Relaxed point defects in PdNiF8 (C2)

Each is one defect in a periodic cell, named by the atoms that it adds and removes. Nearby atoms may have rearranged, and its site needn't be the most stable one. Unless it was free, the lattice is the bulk crystal's, which may come from another functional.

O in place of one F atom (F63Ni8OPd8, charge +1, atomic moments summing to 1.8 μB), loosely relaxed in r2SCAN+rVV10:
80
Lattice="-8.7885 5.639 -0.0574 8.7885 5.639 0.0574 -0.0646 5.639 -9.0594" pbc="T T T"
Pd -0.068 5.698 -9.054
F -1.093 6.953 -8.178
F -5.46 9.763 -8.205
F -1.061 9.824 -8.201
F 3.324 9.78 -8.175
F -5.466 12.633 -8.232
F -1.067 12.631 -8.212
F 3.347 12.603 -8.164
F -1.094 15.496 -8.159
F 1.189 5.641 -7.582
F 1.192 8.229 -7.585
F -3.182 8.454 -7.622
F 5.606 8.462 -7.575
F -3.191 11.056 -7.624
F 1.196 11.284 -7.591
F 1.237 13.865 -7.567
F 5.51 11.089 -7.434
Ni 2.156 7.053 -6.786
Ni -2.231 9.884 -6.821
Ni 2.168 12.662 -6.782
Ni 6.513 9.864 -6.727
F -5.571 8.136 -6.025
F 3.12 8.229 -5.992
F -1.291 8.459 -5.995
F -1.271 11.058 -6.021
F 3.076 11.216 -5.961
F -5.683 11.28 -6.033
F -1.291 14.109 -6.013
F -1.422 5.456 -5.916
O -3.425 6.867 -5.479
F 0.973 4.147 -5.406
F 0.988 6.998 -5.402
F 5.385 6.967 -5.368
F -3.41 9.819 -5.44
F 0.992 9.788 -5.381
F 0.996 12.633 -5.391
F 5.329 9.736 -5.346
Pd -0.026 2.864 -4.533
Pd 4.367 5.694 -4.506
Pd -0.019 8.507 -4.529
Pd 4.358 11.27 -4.509
F -1.042 4.135 -3.667
F -5.441 6.912 -3.699
F -1.031 6.971 -3.69
F -5.432 9.818 -3.699
F -1.048 9.778 -3.676
F -1.031 12.631 -3.664
F 3.353 6.97 -3.645
F 3.354 9.802 -3.611
F -3.168 8.146 -3.214
F 1.239 2.811 -3.072
F 1.221 5.408 -3.059
F -3.157 5.593 -3.105
F 1.229 8.45 -3.052
F 5.63 5.636 -3.039
F 5.623 8.225 -3.026
F 1.22 11.036 -3.038
Ni 2.182 4.235 -2.258
Ni -2.21 7.028 -2.306
Ni 6.581 7.046 -2.227
Ni 2.172 9.86 -2.229
F -1.247 2.58 -1.476
F -5.653 5.395 -1.487
F 3.142 5.408 -1.456
F -1.266 5.643 -1.471
F -1.273 8.226 -1.521
F -5.653 8.453 -1.508
F -1.263 11.273 -1.464
F 3.124 8.445 -1.427
F 1.022 1.311 -0.865
F -3.382 4.139 -0.89
F 1.008 4.184 -0.876
F -3.407 6.995 -0.94
F 1.015 6.984 -0.866
F 0.998 9.814 -0.858
F 5.414 4.147 -0.834
F 5.406 6.989 -0.848
Pd -4.39 2.858 -0.031
Pd 4.395 2.865 0.015
Pd 0.004 5.703 -0.008

O in place of one F atom (F63Ni8OPd8, atomic moments summing to 0.9 μB), loosely relaxed in r2SCAN+rVV10:
80
Lattice="-8.7885 5.639 -0.0574 8.7885 5.639 0.0574 -0.0646 5.639 -9.0594" pbc="T T T"
Pd -0.066 5.684 -9.058
Pd -4.463 8.499 -9.079
Pd 4.324 8.509 -9.028
Pd -0.022 11.348 -9.011
F -1.084 6.962 -8.202
F -5.48 9.774 -8.222
F -1.058 9.821 -8.181
F 3.302 9.79 -8.169
F -5.475 12.632 -8.225
F -1.064 12.624 -8.174
F 3.307 12.604 -8.193
F -1.082 15.453 -8.194
F 1.193 5.633 -7.586
F 1.181 8.221 -7.575
F -3.198 8.452 -7.61
F 5.58 8.459 -7.554
F -3.195 11.046 -7.605
O 1.208 11.244 -7.586
F 1.161 13.834 -7.603
F 5.575 11.048 -7.541
Ni 2.147 7.044 -6.779
Ni -2.239 9.865 -6.805
Ni 2.118 12.646 -6.808
Ni 6.539 9.87 -6.747
F -5.698 8.187 -6.053
F -1.281 5.405 -6.009
F 3.11 8.223 -5.984
F -1.294 8.448 -5.994
F -1.268 11.043 -6.013
F 3.096 11.244 -5.969
F -5.686 11.271 -6.031
F -1.3 14.093 -5.997
F 0.987 4.13 -5.396
F -3.412 6.965 -5.413
F 0.978 6.988 -5.393
F 5.383 6.958 -5.357
F -3.411 9.813 -5.423
F 0.983 9.778 -5.39
F 5.374 9.815 -5.358
F 0.941 12.602 -5.412
Pd -4.43 5.692 -4.555
Pd -0.031 2.86 -4.533
Pd 4.361 5.682 -4.502
Pd -0.033 8.5 -4.524
F -1.034 4.142 -3.667
F -5.45 6.962 -3.696
F -1.036 6.989 -3.651
F -5.441 9.811 -3.696
F -1.047 9.781 -3.669
F -1.047 12.63 -3.664
F 3.346 6.96 -3.645
F 3.355 9.811 -3.63
F 1.228 2.813 -3.059
F 1.222 5.41 -3.05
F -3.169 5.638 -3.082
F -3.169 8.221 -3.065
F 1.232 8.451 -3.056
F 5.619 5.632 -3.028
F 5.612 8.224 -3.015
F 1.22 11.04 -3.047
Ni 2.181 4.23 -2.254
Ni -2.206 7.043 -2.264
Ni 6.573 7.044 -2.22
Ni 2.183 9.866 -2.247
F -1.252 2.582 -1.481
F -5.644 5.403 -1.505
F 3.145 5.406 -1.457
F -1.249 8.228 -1.47
F -5.657 8.456 -1.5
F -1.261 11.271 -1.47
F -1.258 5.659 -1.446
F 3.138 8.452 -1.44
F 1.016 1.323 -0.856
F -3.376 4.137 -0.869
F 1.015 4.186 -0.863
F -3.384 6.997 -0.883
F 1.009 9.811 -0.863
F 5.406 4.151 -0.822
F 1.038 6.988 -0.84
F 5.403 6.99 -0.834

O in place of one F atom (F63Ni8OPd8, charge -1), loosely relaxed in r2SCAN+rVV10:
80
Lattice="-8.7885 5.639 -0.0574 8.7885 5.639 0.0574 -0.0646 5.639 -9.0594" pbc="T T T"
Pd 4.293 8.464 -8.991
O -5.431 12.608 -8.267
F -1.069 6.959 -8.205
F -5.485 9.764 -8.235
F -1.091 9.812 -8.213
F 3.3 9.781 -8.168
F -1.087 12.593 -8.206
F 3.319 12.618 -8.173
F -1.078 15.444 -8.201
F 1.206 5.645 -7.605
F 1.231 8.258 -7.636
F -3.207 8.449 -7.614
F -3.247 11.051 -7.593
F 1.188 11.265 -7.586
F 1.181 13.853 -7.574
F 5.585 8.439 -7.537
F 5.575 11.041 -7.544
Ni 2.223 7.09 -6.863
Ni -2.258 9.865 -6.812
Ni 6.541 9.86 -6.755
Ni 2.145 12.672 -6.78
F -1.276 5.399 -6.021
F -5.679 8.212 -6.041
F 3.168 8.258 -6.033
F -1.291 8.44 -6.009
F -1.288 11.04 -6.023
F -5.672 11.282 -6.038
F 3.101 11.263 -5.973
F -1.291 14.086 -6.003
F 0.984 4.133 -5.383
F -3.411 6.956 -5.408
F 0.98 7.012 -5.4
F -3.423 9.804 -5.412
F 0.989 9.756 -5.396
F 5.382 9.808 -5.355
F 0.969 12.619 -5.387
F 5.391 6.957 -5.341
Pd -4.429 5.673 -4.557
Pd -0.036 2.856 -4.528
Pd 4.356 5.681 -4.504
Pd -0.028 8.475 -4.542
F -1.051 4.138 -3.673
F -5.451 6.951 -3.702
F -1.052 6.981 -3.667
F 3.341 6.97 -3.659
F -5.441 9.802 -3.698
F -1.048 9.776 -3.688
F -1.047 12.619 -3.669
F 3.352 9.798 -3.642
F 1.223 2.804 -3.056
F -3.174 5.624 -3.082
F -3.188 8.214 -3.074
F 1.224 8.434 -3.056
F 1.215 11.024 -3.055
F 1.223 5.395 -3.045
F 5.61 5.627 -3.016
F 5.609 8.214 -3.009
Ni -2.223 7.041 -2.273
Ni 2.177 9.848 -2.255
Ni 2.184 4.214 -2.247
Ni 6.574 7.029 -2.219
F -1.249 2.574 -1.484
F -5.653 5.391 -1.509
F 3.149 5.393 -1.454
F -1.26 5.627 -1.476
F -1.253 8.217 -1.482
F -5.674 8.432 -1.491
F -1.257 11.262 -1.477
F 3.134 8.438 -1.447
F 1.02 1.308 -0.872
F -3.379 4.134 -0.881
F 1.004 4.165 -0.865
F -3.388 6.966 -0.882
F 1.017 6.959 -0.852
F 1.005 9.794 -0.867
F 5.409 4.124 -0.818
F 5.407 6.979 -0.828
Pd 0.008 0.037 -0.001
Pd -4.397 2.852 -0.03
Pd -0.004 5.675 -0.003
